Relaxed structures from a DFT study of Sn on Si's site at the 90° Shockley partial in Si (Fd-3m)

They can include metastable forms and reference structures, such as a clean host or a free molecule. Learned potentials proposed many of the starting structures, and made any amorphous part.

The defect in the dipole's cell (Si575Sn, charge +2), relaxed in r2SCAN:
576
Lattice="18.8602 -18.9094 0.0129 21.0645 18.9094 -0.0214 0 0 15.3992" pbc="T T T"
Si 19.636 -16.149 0.018
Si 21.829 -15.352 0.019
Si 15.066 -12.993 0.015
Si 21.731 -12.993 0.013
Si 17.288 -12.201 0.016
Si 23.918 -12.169 0.011
Si 10.547 -9.863 0.018
Si 17.257 -9.834 0.012
Si 23.888 -9.828 0.008
Si 19.483 -9.052 0.01
Si 19.516 -6.689 0.011
Si 26.107 -6.719 0
Si 28.316 -5.966 0.021
Si 8.261 -5.884 0.01
Si 15.066 -5.897 0.005
Si 21.743 -5.902 0.007
Si 28.34 -3.632 0.029
Si 15.165 -3.53 0.004
Si 21.852 -3.54 0.009
Si 3.684 -2.758 0.02
Si 17.437 -2.758 0.004
Si 24.087 -2.753 0
Si 17.737 -0.407 0.013
Si 1.087 0.397 0.027
Si 19.974 0.396 -0.005
Si 20.261 2.748 0.006
Si 34.008 2.706 0.017
Si 7.339 2.788 0.001
Si 13.745 2.891 0.016
Si 29.33 3.435 0.037
Si 22.51 3.542 0.006
Si 36.221 3.55 0.004
Si 15.953 3.601 0.006
Si 29.361 5.833 0.021
Si 16.017 5.938 0.009
Si 22.62 5.903 0.005
Si 31.609 6.645 0.001
Si 18.227 6.707 0.003
Si 24.864 6.678 0.008
Si 24.895 9.047 0.004
Si 11.642 9.061 -0.01
Si 18.25 9.056 0.005
Si 13.85 9.824 0.023
Si 20.458 9.847 -0.001
Si 27.129 9.831 0.014
Si 20.424 12.206 -0.004
Si 27.105 12.206 0.001
Si 16.022 12.943 -0.015
Si 22.635 12.993 -0.005
Si 22.537 15.355 -0.008
Si 18.107 16.137 -0.015
Si 30.562 -3.004 0.121
Si 3.35 -0.398 0.08
Si 7.63 0.425 0.072
Si 13.825 12.158 0.054
Si 13.348 0.61 0.262
Sn 31.097 -0.564 0.649
Si 11.134 0.613 1.254
Si 33.473 -0.599 1.727
Si 11.718 -3.426 1.806
Si 10.577 2.864 1.76
Si 16.319 -16.142 1.942
Si 18.524 -15.344 1.943
Si 18.417 -12.985 1.938
Si 25.021 -12.961 1.923
Si 13.892 -12.253 1.939
Si 20.627 -12.199 1.936
Si 13.889 -9.86 1.93
Si 20.592 -9.839 1.933
Si 27.184 -9.822 1.907
Si 16.128 -9.062 1.938
Si 29.405 -9.098 1.927
Si 9.43 -9.039 1.943
Si 22.801 -9.043 1.934
Si 29.4 -6.778 1.934
Si 16.163 -6.685 1.941
Si 22.83 -6.689 1.933
Si 9.435 -6.636 1.93
Si 18.408 -5.908 1.936
Si 25.045 -5.909 1.926
Si 11.686 -5.824 1.869
Si 25.137 -3.554 1.93
Si 4.835 -3.535 1.948
Si 18.515 -3.542 1.94
Si 33.764 -2.903 1.937
Si 20.765 -2.753 1.929
Si 14.054 -2.703 1.908
Si 21.045 -0.398 1.913
Si 27.573 -0.415 1.906
Si 23.316 0.389 1.865
Si 37.714 0.406 1.911
Si 23.623 2.74 1.92
Si 4.075 2.76 1.934
Si 16.967 2.753 1.936
Si 32.728 3.384 1.939
Si 19.192 3.543 1.932
Si 25.915 3.49 1.917
Si 6.229 3.605 1.905
Si 12.712 3.726 1.92
Si 32.716 5.802 1.924
Si 19.299 5.901 1.929
Si 25.99 5.869 1.923
Si 12.734 6.034 1.93
Si 14.951 6.735 1.933
Si 21.523 6.695 1.928
Si 8.342 6.764 1.863
Si 28.266 9.033 1.937
Si 14.954 9.063 1.944
Si 21.558 9.058 1.927
Si 17.155 9.846 1.928
Si 23.783 9.845 1.926
Si 17.117 12.192 1.925
Si 23.758 12.212 1.923
Si 19.312 12.988 1.921
Si 25.982 13.008 1.926
Si 19.209 15.342 1.913
Si 21.4 16.143 1.915
Si 21.085 18.504 1.922
Si 31.6 -6.019 2.026
Si 27.355 -2.782 1.959
Si 7.06 -2.708 1.956
Si 14.527 -0.375 2.009
Si 4.481 0.412 1.999
Si 16.744 0.398 1.961
Si 28.25 6.635 1.96
Si 31.58 -3.694 2.086
Si 6.792 -0.342 2.106
Si 30.361 2.698 2.055
Si 29.694 0.447 2.468
Si 11.233 -0.344 3.461
Si 34.313 0.358 3.722
Si 9.47 3.679 3.696
Si 26.088 -9.07 3.838
Si 12.773 -9.029 3.847
Si 26.091 -6.74 3.85
Si 12.79 -6.631 3.825
Si 10.659 -2.65 3.753
Si 24.269 -0.404 3.837
Si 36.601 -0.411 3.803
Si 1.106 0.405 3.846
Si 26.48 0.371 3.798
Si 33.991 2.716 3.838
Si 13.685 2.78 3.826
Si 22.522 3.539 3.844
Si 36.215 3.541 3.838
Si 22.631 5.905 3.848
Si 9.448 6.004 3.765
Si 24.876 6.684 3.843
Si 18.239 9.038 3.85
Si 24.912 9.061 3.845
Si 20.415 12.195 3.847
Si 27.148 12.254 3.846
Si 22.625 12.984 3.846
Si 22.519 15.343 3.84
Si 18.113 16.145 3.84
Si 19.644 -16.144 3.868
Si 21.834 -15.344 3.869
Si 15.062 -13.003 3.859
Si 21.73 -12.99 3.862
Si 17.286 -12.21 3.861
Si 23.925 -12.195 3.857
Si 10.546 -9.866 3.864
Si 17.258 -9.844 3.859
Si 23.887 -9.85 3.855
Si 19.482 -9.06 3.857
Si 19.515 -6.698 3.857
Si 28.307 -6.038 3.852
Si 15.05 -5.871 3.863
Si 21.738 -5.906 3.855
Si 8.323 -5.804 3.864
Si 28.327 -3.729 3.866
Si 34.822 -3.623 3.886
Si 15.125 -3.494 3.869
Si 21.842 -3.549 3.853
Si 8.312 -3.39 3.854
Si 3.659 -2.767 3.863
Si 24.066 -2.761 3.85
Si 17.416 -2.745 3.865
Si 3.336 -0.406 3.869
Si 17.72 -0.394 3.921
Si 13.429 0.422 3.901
Si 19.989 0.394 3.87
Si 20.273 2.748 3.854
Si 26.98 2.702 3.883
Si 7.295 2.89 3.856
Si 15.901 3.549 3.855
Si 15.994 5.903 3.858
Si 29.347 5.852 3.929
Si 31.605 6.641 3.857
Si 18.209 6.685 3.852
Si 11.643 6.768 3.852
Si 11.637 9.087 3.859
Si 13.859 9.806 3.879
Si 20.448 9.836 3.851
Si 27.15 9.862 3.854
Si 13.844 12.127 3.912
Si 16.025 12.946 3.866
Si 30.458 -2.854 4.015
Si 29.309 3.463 3.998
Si 7.704 0.601 4.121
Si 29.879 -0.613 4.586
Si 9.907 0.603 5.122
Si 27.662 -0.618 5.545
Si 10.446 2.847 5.628
Si 11.709 -3.435 5.738
Si 33.418 -0.43 5.719
Si 37.721 0.401 5.717
Si 8.357 6.747 5.714
Si 21.116 18.511 5.749
Si 16.3 -16.15 5.789
Si 18.511 -15.355 5.793
Si 18.408 -12.994 5.789
Si 25.021 -12.945 5.795
Si 13.937 -12.203 5.784
Si 20.619 -12.208 5.788
Si 20.582 -9.85 5.785
Si 13.911 -9.827 5.771
Si 27.192 -9.829 5.759
Si 22.791 -9.062 5.779
Si 29.4 -9.066 5.792
Si 9.428 -9.044 5.79
Si 16.145 -9.047 5.781
Si 16.175 -6.679 5.778
Si 22.811 -6.714 5.782
Si 29.396 -6.743 5.8
Si 9.434 -6.644 5.786
Si 31.602 -5.999 5.836
Si 18.418 -5.907 5.78
Si 25.021 -5.947 5.775
Si 11.68 -5.832 5.763
Si 4.819 -3.55 5.78
Si 25.079 -3.612 5.78
Si 18.526 -3.546 5.78
Si 27.286 -2.903 5.771
Si 20.774 -2.753 5.779
Si 33.705 -2.795 5.782
Si 7.031 -2.709 5.77
Si 14.015 -2.697 5.817
Si 21.048 -0.4 5.794
Si 4.322 0.407 5.821
Si 16.585 0.403 5.845
Si 23.279 0.406 5.779
Si 16.954 2.746 5.783
Si 4.078 2.772 5.782
Si 23.595 2.756 5.783
Si 19.188 3.535 5.775
Si 25.867 3.532 5.783
Si 32.86 3.517 5.791
Si 6.239 3.628 5.8
Si 12.659 3.579 5.754
Si 12.703 5.924 5.763
Si 19.297 5.897 5.777
Si 25.97 5.9 5.782
Si 32.781 5.889 5.778
Si 14.917 6.688 5.784
Si 21.524 6.686 5.773
Si 28.22 6.684 5.819
Si 14.939 9.027 5.799
Si 21.558 9.049 5.773
Si 28.254 9.064 5.792
Si 17.148 9.81 5.778
Si 23.783 9.833 5.772
Si 17.125 12.153 5.776
Si 23.754 12.2 5.768
Si 19.311 12.984 5.772
Si 25.975 12.994 5.769
Si 19.218 15.344 5.766
Si 21.41 16.145 5.768
Si 31.575 -3.673 5.884
Si 6.529 -0.376 5.882
Si 14.264 -0.337 5.946
Si 30.633 2.692 5.89
Si 31.236 0.384 6.186
Si 9.814 -0.376 7.308
Si 26.744 0.337 7.542
Si 10.41 -2.682 7.596
Si 24.431 -0.407 7.642
Si 34.518 0.371 7.607
Si 9.466 3.672 7.586
Si 9.44 5.995 7.641
Si 19.641 -16.147 7.718
Si 21.833 -15.348 7.719
Si 15.066 -12.992 7.714
Si 21.735 -12.988 7.713
Si 17.289 -12.201 7.716
Si 23.923 -12.162 7.711
Si 10.546 -9.861 7.717
Si 17.257 -9.834 7.712
Si 23.896 -9.818 7.707
Si 12.781 -9.051 7.697
Si 19.482 -9.053 7.71
Si 26.105 -9.039 7.684
Si 12.811 -6.666 7.675
Si 19.514 -6.689 7.711
Si 26.125 -6.698 7.699
Si 8.261 -5.883 7.71
Si 15.065 -5.897 7.705
Si 21.741 -5.903 7.707
Si 28.339 -5.932 7.72
Si 28.383 -3.586 7.729
Si 34.807 -3.633 7.684
Si 8.186 -3.51 7.698
Si 15.164 -3.53 7.705
Si 21.846 -3.541 7.709
Si 3.685 -2.758 7.72
Si 17.435 -2.758 7.705
Si 24.078 -2.753 7.7
Si 17.732 -0.407 7.716
Si 36.729 -0.409 7.662
Si 1.098 0.399 7.73
Si 19.967 0.397 7.699
Si 20.258 2.748 7.707
Si 27.018 2.697 7.667
Si 34.013 2.707 7.717
Si 7.34 2.788 7.701
Si 13.745 2.89 7.715
Si 29.327 3.441 7.743
Si 22.505 3.544 7.707
Si 15.954 3.598 7.706
Si 36.225 3.551 7.705
Si 29.357 5.838 7.721
Si 16.019 5.933 7.708
Si 22.617 5.905 7.705
Si 31.605 6.648 7.7
Si 11.646 6.737 7.681
Si 18.228 6.705 7.703
Si 24.86 6.68 7.708
Si 24.894 9.049 7.704
Si 11.642 9.059 7.688
Si 18.252 9.054 7.706
Si 13.85 9.822 7.72
Si 20.46 9.845 7.699
Si 27.125 9.839 7.716
Si 13.826 12.157 7.749
Si 20.426 12.204 7.696
Si 27.103 12.212 7.702
Si 16.023 12.94 7.687
Si 22.637 12.992 7.695
Si 22.539 15.353 7.693
Si 18.108 16.134 7.687
Si 30.598 -2.85 7.846
Si 3.356 -0.398 7.78
Si 7.631 0.426 7.771
Si 13.348 0.609 7.962
Si 31.142 -0.605 8.361
Si 11.134 0.613 8.954
Si 33.345 -0.605 9.369
Si 11.718 -3.426 9.506
Si 10.577 2.863 9.459
Si 16.324 -16.143 9.64
Si 18.527 -15.344 9.643
Si 18.419 -12.984 9.637
Si 25.022 -12.96 9.622
Si 13.892 -12.252 9.637
Si 20.628 -12.198 9.635
Si 13.889 -9.86 9.629
Si 20.593 -9.839 9.632
Si 27.185 -9.821 9.606
Si 16.127 -9.062 9.638
Si 29.405 -9.098 9.623
Si 9.43 -9.037 9.643
Si 22.802 -9.043 9.632
Si 29.399 -6.779 9.629
Si 16.162 -6.685 9.64
Si 22.83 -6.69 9.631
Si 9.435 -6.635 9.63
Si 18.407 -5.908 9.636
Si 25.046 -5.909 9.623
Si 11.686 -5.823 9.569
Si 25.135 -3.556 9.626
Si 4.836 -3.534 9.649
Si 18.513 -3.542 9.641
Si 33.75 -2.896 9.628
Si 20.762 -2.752 9.63
Si 14.054 -2.703 9.609
Si 21.04 -0.398 9.617
Si 27.59 -0.427 9.573
Si 23.309 0.391 9.569
Si 37.724 0.406 9.607
Si 23.618 2.742 9.619
Si 4.076 2.76 9.634
Si 16.966 2.752 9.637
Si 32.729 3.388 9.63
Si 19.191 3.543 9.634
Si 25.91 3.493 9.615
Si 6.23 3.606 9.604
Si 12.712 3.725 9.619
Si 32.717 5.804 9.621
Si 19.299 5.9 9.631
Si 25.987 5.872 9.622
Si 12.734 6.033 9.629
Si 14.952 6.731 9.63
Si 21.522 6.695 9.629
Si 8.343 6.765 9.561
Si 28.264 9.04 9.635
Si 14.956 9.058 9.638
Si 21.558 9.057 9.628
Si 17.155 9.844 9.628
Si 23.782 9.845 9.627
Si 17.118 12.191 9.626
Si 23.759 12.211 9.624
Si 19.314 12.986 9.621
Si 25.981 13.009 9.628
Si 19.21 15.339 9.613
Si 21.401 16.142 9.614
Si 21.091 18.503 9.62
Si 31.595 -6.016 9.711
Si 27.351 -2.785 9.652
Si 7.061 -2.708 9.656
Si 14.526 -0.375 9.711
Si 4.486 0.413 9.7
Si 16.742 0.398 9.664
Si 30.376 2.652 9.724
Si 28.245 6.644 9.655
Si 31.575 -3.691 9.773
Si 6.795 -0.342 9.806
Si 29.784 0.344 9.987
Si 11.232 -0.344 11.161
Si 34.288 0.345 11.366
Si 9.47 3.679 11.395
Si 26.087 -9.072 11.537
Si 12.774 -9.029 11.546
Si 26.089 -6.743 11.548
Si 12.79 -6.63 11.524
Si 28.306 -6.043 11.549
Si 24.069 -2.758 11.546
Si 10.658 -2.65 11.454
Si 24.293 -0.402 11.526
Si 36.588 -0.414 11.475
Si 1.11 0.406 11.543
Si 26.513 0.37 11.48
Si 33.989 2.709 11.525
Si 13.684 2.78 11.527
Si 22.522 3.539 11.545
Si 36.212 3.538 11.533
Si 22.631 5.905 11.549
Si 9.448 6.003 11.464
Si 24.876 6.685 11.544
Si 24.912 9.061 11.546
Si 20.416 12.195 11.548
Si 27.148 12.254 11.547
Si 22.625 12.983 11.546
Si 22.52 15.343 11.54
Si 18.109 16.145 11.536
Si 19.645 -16.144 11.568
Si 21.835 -15.344 11.569
Si 15.062 -13.005 11.557
Si 21.73 -12.991 11.561
Si 17.285 -12.211 11.56
Si 23.925 -12.196 11.556
Si 10.546 -9.867 11.562
Si 23.886 -9.851 11.554
Si 17.258 -9.845 11.558
Si 19.483 -9.06 11.556
Si 19.516 -6.698 11.555
Si 15.051 -5.871 11.563
Si 21.74 -5.905 11.553
Si 8.323 -5.804 11.564
Si 28.326 -3.735 11.556
Si 34.812 -3.609 11.582
Si 15.124 -3.494 11.57
Si 21.844 -3.547 11.551
Si 8.312 -3.39 11.554
Si 3.66 -2.767 11.564
Si 17.416 -2.745 11.567
Si 3.339 -0.406 11.568
Si 17.72 -0.394 11.624
Si 13.427 0.423 11.602
Si 19.99 0.394 11.574
Si 20.273 2.748 11.556
Si 26.982 2.702 11.575
Si 7.295 2.89 11.556
Si 15.9 3.55 11.556
Si 29.35 5.843 11.606
Si 15.993 5.903 11.558
Si 31.607 6.64 11.553
Si 18.208 6.685 11.552
Si 11.643 6.768 11.55
Si 18.239 9.038 11.55
Si 11.637 9.087 11.556
Si 13.86 9.801 11.569
Si 20.448 9.836 11.552
Si 27.15 9.862 11.555
Si 13.846 12.121 11.594
Si 16.021 12.955 11.56
Si 30.464 -2.878 11.703
Si 29.311 3.453 11.657
Si 7.703 0.601 11.822
Si 29.896 -0.624 12.17
Si 9.906 0.604 12.823
Si 27.703 -0.618 13.222
Si 10.446 2.848 13.328
Si 11.708 -3.436 13.438
Si 33.437 -0.415 13.389
Si 37.714 0.401 13.395
Si 8.356 6.744 13.413
Si 21.112 18.511 13.439
Si 16.296 -16.151 13.485
Si 18.508 -15.356 13.491
Si 18.407 -12.994 13.488
Si 25.019 -12.947 13.495
Si 13.941 -12.199 13.482
Si 20.618 -12.209 13.487
Si 13.913 -9.824 13.47
Si 20.582 -9.85 13.484
Si 27.19 -9.833 13.458
Si 22.79 -9.062 13.478
Si 29.398 -9.07 13.49
Si 9.429 -9.047 13.49
Si 16.147 -9.045 13.48
Si 16.178 -6.678 13.478
Si 22.812 -6.713 13.48
Si 29.392 -6.749 13.497
Si 9.434 -6.646 13.486
Si 31.608 -6.028 13.522
Si 18.421 -5.906 13.48
Si 25.022 -5.946 13.473
Si 11.679 -5.832 13.463
Si 4.819 -3.551 13.48
Si 25.084 -3.608 13.474
Si 18.53 -3.545 13.479
Si 27.294 -2.902 13.462
Si 20.778 -2.752 13.479
Si 33.694 -2.787 13.482
Si 7.031 -2.71 13.47
Si 14.015 -2.697 13.517
Si 21.063 -0.4 13.492
Si 4.321 0.407 13.521
Si 16.584 0.404 13.545
Si 23.301 0.403 13.474
Si 16.954 2.747 13.484
Si 30.629 2.734 13.549
Si 4.077 2.771 13.482
Si 23.601 2.754 13.481
Si 19.188 3.536 13.476
Si 25.873 3.53 13.479
Si 32.866 3.524 13.482
Si 6.238 3.627 13.5
Si 12.659 3.581 13.454
Si 12.702 5.926 13.462
Si 19.297 5.897 13.477
Si 25.973 5.897 13.48
Si 32.787 5.894 13.475
Si 14.916 6.691 13.483
Si 21.524 6.686 13.474
Si 28.227 6.67 13.509
Si 14.937 9.032 13.497
Si 21.558 9.05 13.474
Si 28.258 9.054 13.487
Si 17.146 9.814 13.475
Si 23.783 9.833 13.473
Si 17.121 12.158 13.471
Si 23.753 12.2 13.468
Si 19.309 12.986 13.47
Si 25.975 12.993 13.47
Si 19.215 15.346 13.463
Si 21.408 16.146 13.465
Si 31.581 -3.713 13.56
Si 6.528 -0.376 13.583
Si 14.263 -0.336 13.647
Si 31.256 0.45 13.69
Si 9.813 -0.376 15.009
Si 26.779 0.335 15.239
Si 10.409 -2.683 15.296
Si 24.455 -0.409 15.341
Si 36.741 -0.404 15.348
Si 34.536 0.375 15.297
Si 9.466 3.673 15.286
Si 9.44 5.996 15.341
Si 12.782 -9.051 15.397
Si 26.095 -9.055 15.384
Si 12.812 -6.667 15.374
Si 34.805 -3.629 15.38
Si 8.185 -3.511 15.398
Si 27.024 2.696 15.365
Si 11.646 6.738 15.382
